Relaxed surfaces of Bi3SbO7 (P-1)

Miller indices refer to the conventional cell with roughly a = 6.6 Å, b = 7.0 Å, c = 7.6 Å, alpha = 73.4°, beta = 89.2°, gamma = 76.2°. A slab's termination, or an adsorbate's site, needn't be the most stable one. Unless it was free, the lattice is the bulk crystal's, which may come from another functional.

A (102) slab (24 Bi, 56 O and 8 Sb atoms), relaxed in r2SCAN:
88
Lattice="7.0316 0 0 -1.087 15.189 0 0 0 26.0158" pbc="T T F"
O 0.209 0.498 7.235
O 2.793 2.311 7.367
O 0.174 3.505 7.562
O -0.033 11.379 7.572
O 2.709 13.2 7.919
O 3.351 5.481 7.987
O 0.105 7.915 7.962
O 2.33 9.798 8.063
Sb 1.104 1.909 8.235
Bi 0.559 13.48 8.211
Bi 5.332 0.058 8.32
Bi 3.774 11.406 8.258
Bi 1.004 5.304 8.366
Bi 4.872 7.372 8.446
Sb 0.423 9.754 8.41
Bi 4.087 3.653 8.56
O 5.925 5.645 9.144
O 5.548 9.609 9.14
O 5.301 13.612 9.179
O 2.037 0.479 9.32
O 6.492 1.656 9.467
O 1.915 3.429 9.555
O 0.824 12.874 10.322
O 0.796 9.968 10.354
O 3.364 11.528 10.371
O 4.528 7.491 10.625
O 3.513 15.043 10.67
O 3.998 4.366 10.934
O 1.448 5.663 10.874
Bi 4.83 13.501 11.316
Bi 2.433 0.017 11.386
Bi 5.675 5.759 11.43
Bi 5.626 9.555 11.394
Sb 1.676 11.474 11.431
Bi 5.82 1.897 11.537
Sb 2.148 3.897 11.512
Bi 1.959 7.765 11.465
O 0.029 0.187 11.967
O 2.8 2.109 11.96
O 0.296 3.422 11.973
O -0.142 7.937 12.065
O 2.513 9.972 12.486
O 0.029 11.28 12.474
O 2.516 12.857 12.59
O 2.35 4.461 13.426
O 4.837 6.037 13.542
O 2.352 7.346 13.53
O 5.923 1.941 14.048
O 5.007 9.381 13.951
O 4.569 13.895 14.043
O 3.152 0.02 14.056
Bi 0.132 0.232 14.479
Sb 2.717 13.42 14.503
Bi 3.519 2.112 14.63
Sb 3.189 5.843 14.584
Bi 6.27 7.762 14.621
Bi 2.906 9.553 14.551
Bi -0.81 11.559 14.586
Bi 0.036 3.817 14.7
O 3.417 11.654 15.142
O 0.867 12.951 15.082
O 1.352 2.275 15.346
O 0.337 9.827 15.391
O 1.501 5.789 15.644
O 4.041 4.444 15.693
O 4.07 7.349 15.662
O 6.492 0.472 16.549
O 2.951 13.888 16.461
O 3.915 1.65 16.696
O 6.595 3.706 16.837
O 6.349 7.708 16.875
O 5.972 11.673 16.871
Bi 0.778 13.665 17.455
Sb 4.443 7.563 17.606
Bi -0.007 9.946 17.57
Bi 0.62 2.07 17.696
Bi 3.861 12.014 17.65
Sb 4.848 0.219 17.781
Bi 4.306 3.837 17.805
Bi 1.091 5.912 17.758
O 2.535 7.519 17.952
O 1.514 11.836 18.029
O 2.156 4.117 18.097
O 4.76 9.403 18.054
O 4.898 5.938 18.444
O 4.691 13.812 18.454
O 2.072 15.006 18.649
O 5.743 1.631 18.781

A (102) slab (36 Bi, 84 O and 12 Sb atoms), relaxed in r2SCAN with the first 44 atoms held:
132
Lattice="7.0316 0 0 -1.087 15.189 0 0 0 32.2006" pbc="T T F"
O 2.391 4.402 13.415
O 4.898 6.003 13.473
O 2.344 7.288 13.559
O 5.061 9.349 13.77
O 4.537 13.935 13.982
O 3.117 0.012 14.063
O 5.98 1.948 14.053
Bi 0.134 0.21 14.492
Bi 0.17 3.845 14.544
Bi 3.574 2.125 14.553
Sb 3.245 5.834 14.554
Bi 6.32 7.823 14.564
Bi 2.917 9.543 14.555
Bi -0.675 11.457 14.616
Sb 2.702 13.428 14.554
O 3.373 11.655 15.046
O 0.511 9.72 15.055
O 0.866 12.922 15.126
O 1.429 2.318 15.338
O 4.147 4.38 15.549
O 1.593 5.665 15.635
O 4.099 7.266 15.693
O 2.929 13.941 16.507
O 6.523 0.353 16.565
O 3.969 1.638 16.652
O 6.686 3.699 16.862
O 6.162 8.285 17.074
O -0.514 11.487 17.146
O 3.655 9.551 17.155
Sb 4.87 0.184 17.647
Bi 4.542 3.893 17.647
Sb 4.327 7.778 17.647
Bi 0.672 9.749 17.584
Bi 4.112 11.664 17.646
Bi 0.709 13.384 17.637
Bi 0.914 2.173 17.657
Bi 0.95 5.807 17.709
O 2.136 4.07 18.147
O 4.998 6.006 18.138
O 2.491 7.272 18.219
O 1.967 11.858 18.431
O 4.685 13.919 18.641
O 3.218 0.015 18.728
O 5.725 1.616 18.786
O 0.19 0.465 7.257
O 2.797 2.254 7.382
O 0.189 3.477 7.522
O -0.062 11.396 7.56
O 3.282 5.419 7.903
O 2.69 13.25 7.939
O 0.074 7.935 7.971
O 2.289 9.821 8.11
Sb 1.094 1.883 8.239
Bi 0.513 13.505 8.219
Bi 5.285 0.028 8.344
Bi 1.011 5.272 8.33
Bi 3.746 11.436 8.267
Bi 4.9 7.427 8.42
Sb 0.38 9.785 8.423
Bi 4.1 3.647 8.501
O 5.877 5.642 9.084
O 5.491 9.617 9.089
O 5.273 13.59 9.194
O 2.014 0.451 9.334
O 6.489 1.672 9.476
O 1.881 3.42 9.546
O 0.788 12.869 10.332
O 0.716 9.981 10.383
O 3.335 11.558 10.374
O 4.586 7.522 10.629
O 3.519 15.046 10.691
O 4.005 4.361 10.888
O 1.454 5.653 10.898
Bi 5.669 5.735 11.379
Bi 5.583 9.549 11.42
Bi 4.801 13.473 11.363
Bi 1.338 15.174 11.405
Bi 5.825 1.861 11.531
Sb 2.164 3.883 11.484
Bi 1.94 7.772 11.508
Sb 1.649 11.488 11.451
O 2.831 2.097 11.924
O 0.04 0.167 11.976
O 0.334 3.388 12.049
O -0.127 7.962 12.208
O 2.476 9.965 12.436
O -0.022 11.362 12.517
O 2.471 12.883 12.597
O 4.557 8.323 19.604
O 0.019 9.844 19.684
O 4.553 11.242 19.765
O 0.124 13.244 19.992
O 0.75 2.629 20.151
O 1.044 5.851 20.225
O 5.285 3.921 20.276
Sb 5.951 2.135 20.716
Bi 2.291 4.156 20.67
Sb 5.38 9.718 20.75
Bi 5.089 13.434 20.693
Bi 2.447 0.283 20.822
Bi 5.69 6.032 20.795
Bi 2.228 7.734 20.838
Bi 1.445 11.658 20.781
O 6.662 0.365 21.303
O 4.111 1.657 21.313
O 3.51 6.16 21.51
O 2.443 13.685 21.571
O 3.694 9.649 21.827
O -0.719 11.226 21.817
O 6.24 8.338 21.869
O 6.235 2.597 22.654
O 1.627 4.346 22.724
O 6.102 5.566 22.867
O 1.756 7.617 23.006
O 2.239 0.376 23.117
O 1.537 11.59 23.112
Bi 4.016 2.371 23.7
Sb -0.383 11.422 23.777
Bi 2.129 13.78 23.78
Bi 0.073 0.746 23.87
Bi 2.83 5.99 23.857
Bi 3.283 9.771 23.933
Sb -0.01 4.135 23.962
Bi -0.516 7.701 23.981
O 4.74 11.385 24.091
O -0.077 13.272 24.229
O 4.833 0.598 24.298
O 4.338 7.956 24.262
O 0.059 9.811 24.64
O 0.895 2.541 24.679
O 5.319 3.763 24.819
O 0.894 5.552 24.944
